Relaxed structures from a DFT study of As on C's site next to interstitial H in C (Fd-3m)

They can include metastable forms, forms that only their symmetry keeps from distorting, and reference structures, such as a clean host or a free molecule. Many lattices were held, and may come from another functional. Learned potentials proposed many of the starting structures, and made any amorphous part.

A supercell with the defect (1 As, 215 C and 1 H atoms), relaxed in r2SCAN:
217
Lattice="0 0 10.6793 0 -10.6793 0 10.6793 0 0" pbc="T T T"
C 4.143 -6.813 0.239
C 2.12 -4.79 0.339
C 0.44 -10.241 0.444
C 4.007 -10.242 0.438
C 7.574 -10.244 0.443
C 2.222 -8.469 0.442
C 5.824 -8.494 0.424
C 9.34 -8.461 0.443
C 0.427 -6.679 0.445
C 7.572 -6.677 0.438
C 5.8 -4.892 0.442
C 9.341 -4.893 0.443
C 0.425 -3.094 0.447
C 4.009 -3.097 0.445
C 7.571 -3.11 0.444
C 2.223 -1.332 0.443
C 5.791 -1.33 0.443
C 9.342 -1.332 0.445
C 3.111 -9.36 1.331
C 6.691 -9.361 1.327
C 10.214 -9.365 1.337
C 4.944 -7.614 1.291
C 8.454 -7.568 1.333
C 6.69 -5.781 1.331
C 10.224 -5.785 1.335
C 1.306 -3.975 1.328
C 8.457 -4 1.335
C 4.943 -3.937 1.35
C 3.116 -2.214 1.335
C 6.695 -2.204 1.337
C 10.224 -2.215 1.335
C 1.33 -0.447 1.335
C 4.898 -0.444 1.333
C 8.457 -0.447 1.334
C 1.268 -7.613 1.35
As 3.179 -5.849 1.399
C 2.218 -10.242 2.227
C 5.789 -10.237 2.223
C 9.335 -10.244 2.225
C 0.403 -8.495 2.227
C 3.997 -8.486 2.217
C 7.567 -8.459 2.222
H 4.007 -6.677 2.231
C 5.816 -6.667 2.217
C 9.337 -6.678 2.228
C 0.427 -4.895 2.229
C 7.572 -4.888 2.227
C 2.225 -3.097 2.229
C 5.825 -3.073 2.227
C 9.343 -3.11 2.226
C 0.44 -1.333 2.226
C 4.008 -1.328 2.228
C 7.575 -1.326 2.225
C 2.019 -6.814 2.362
C 4.144 -4.688 2.362
C 1.319 -9.364 3.124
C 4.892 -9.351 3.113
C 8.451 -9.348 3.116
C 6.681 -7.562 3.113
C 10.214 -7.574 3.124
C 8.454 -5.783 3.118
C 6.694 -3.989 3.124
C 10.228 -4.001 3.118
C 1.332 -2.219 3.118
C 4.904 -2.204 3.124
C 8.458 -2.219 3.118
C 3.113 -0.444 3.118
C 6.678 -0.441 3.116
C 10.229 -0.449 3.118
C 3.071 -7.614 3.164
C 1.269 -5.8 3.163
C 4.944 -5.741 3.164
C 3.13 -3.938 3.163
C 0.436 -10.244 4.009
C 4.003 -10.237 4.009
C 7.563 -10.233 4.005
C 2.204 -8.495 4.044
C 5.781 -8.451 4
C 9.334 -8.46 4.009
C 0.404 -6.677 4.044
C 3.998 -6.668 4.036
C 7.567 -6.673 4.009
C 2.223 -4.893 4.019
C 5.825 -4.874 4.044
C 9.34 -4.893 4.011
C 0.444 -3.114 4.006
C 4.007 -3.074 4.044
C 7.574 -3.106 4.009
C 2.223 -1.331 4.011
C 5.79 -1.325 4.009
C 9.344 -1.335 4.007
C 3.107 -9.361 4.911
C 6.672 -9.342 4.892
C 10.228 -9.348 4.898
C 1.319 -7.574 4.914
C 4.893 -7.563 4.902
C 8.451 -7.566 4.898
C 3.111 -5.781 4.91
C 6.691 -5.777 4.911
C 10.214 -5.787 4.915
C 1.332 -4.002 4.9
C 4.904 -3.989 4.914
C 8.457 -4.001 4.899
C 3.117 -2.205 4.915
C 6.678 -2.219 4.898
C 10.234 -2.224 4.897
C 1.331 -0.448 4.899
C 4.896 -0.441 4.898
C 8.454 -0.444 4.896
C 2.223 -10.244 5.794
C 5.785 -10.233 5.783
C 9.342 -10.236 5.786
C 0.436 -8.46 5.794
C 4.003 -8.459 5.787
C 7.563 -8.455 5.783
C 2.218 -6.677 5.792
C 5.789 -6.673 5.787
C 9.335 -6.675 5.794
C 0.44 -4.894 5.79
C 4.007 -4.888 5.792
C 7.574 -4.893 5.793
C 2.225 -3.11 5.79
C 5.79 -3.106 5.794
C 9.346 -3.114 5.786
C 0.444 -1.337 5.786
C 4.005 -1.326 5.794
C 7.566 -1.333 5.786
C 1.331 -9.349 6.677
C 4.896 -9.348 6.671
C 8.454 -9.346 6.674
C 3.113 -7.568 6.674
C 6.678 -7.566 6.671
C 10.229 -7.568 6.678
C 1.331 -5.785 6.677
C 4.898 -5.783 6.674
C 8.457 -5.784 6.677
C 3.115 -4.001 6.677
C 6.679 -4.001 6.677
C 10.233 -4.003 6.676
C 1.333 -2.224 6.676
C 4.898 -2.219 6.678
C 8.456 -2.224 6.675
C 3.114 -0.447 6.677
C 6.676 -0.444 6.674
C 10.233 -0.446 6.675
C 0.444 -10.237 7.566
C 4.005 -10.244 7.555
C 7.566 -10.236 7.562
C 2.223 -8.461 7.56
C 5.79 -8.46 7.554
C 9.344 -8.457 7.564
C 0.44 -6.677 7.562
C 4.008 -6.678 7.557
C 7.574 -6.675 7.555
C 2.223 -4.893 7.561
C 5.791 -4.893 7.56
C 9.342 -4.895 7.561
C 0.443 -3.113 7.563
C 4.007 -3.11 7.562
C 7.567 -3.114 7.566
C 2.225 -1.332 7.561
C 5.787 -1.335 7.564
C 9.345 -1.335 7.564
C 3.117 -9.365 8.434
C 6.678 -9.348 8.448
C 1.331 -7.568 8.448
C 4.904 -7.574 8.434
C 8.458 -7.568 8.449
C 3.115 -5.785 8.444
C 6.695 -5.787 8.434
C 10.224 -5.784 8.444
C 1.332 -4.002 8.447
C 4.898 -4.001 8.448
C 3.115 -2.215 8.444
C 4.898 -0.449 8.449
C 10.234 -9.347 8.454
C 8.456 -4.003 8.453
C 6.677 -2.224 8.454
C 10.234 -2.225 8.454
C 1.333 -0.447 8.453
C 8.455 -0.446 8.453
C 2.225 -10.241 9.339
C 5.79 -10.244 9.335
C 9.346 -10.237 9.343
C 0.444 -8.457 9.343
C 4.007 -8.494 9.303
C 7.574 -8.46 9.335
C 2.225 -6.679 9.326
C 5.825 -6.677 9.303
C 9.343 -6.677 9.339
C 0.425 -4.898 9.324
C 4.009 -4.895 9.326
C 7.571 -4.894 9.339
C 2.228 -3.094 9.323
C 5.787 -3.114 9.343
C 9.343 -3.113 9.342
C 0.443 -1.334 9.342
C 4.007 -1.333 9.339
C 7.567 -1.336 9.343
C 1.332 -9.351 10.232
C 4.904 -9.364 10.219
C 8.457 -9.349 10.23
C 3.13 -7.613 10.168
C 6.694 -7.573 10.219
C 10.228 -7.568 10.231
C 1.306 -5.778 10.205
C 4.943 -5.8 10.168
C 8.457 -5.785 10.23
C 3.108 -3.975 10.205
C 6.681 -4.002 10.232
C 10.227 -4.002 10.231
C 1.332 -2.218 10.231
C 4.898 -2.219 10.231
C 8.456 -2.224 10.232
C 3.115 -0.447 10.23
C 6.679 -0.448 10.23
C 10.233 -0.447 10.232
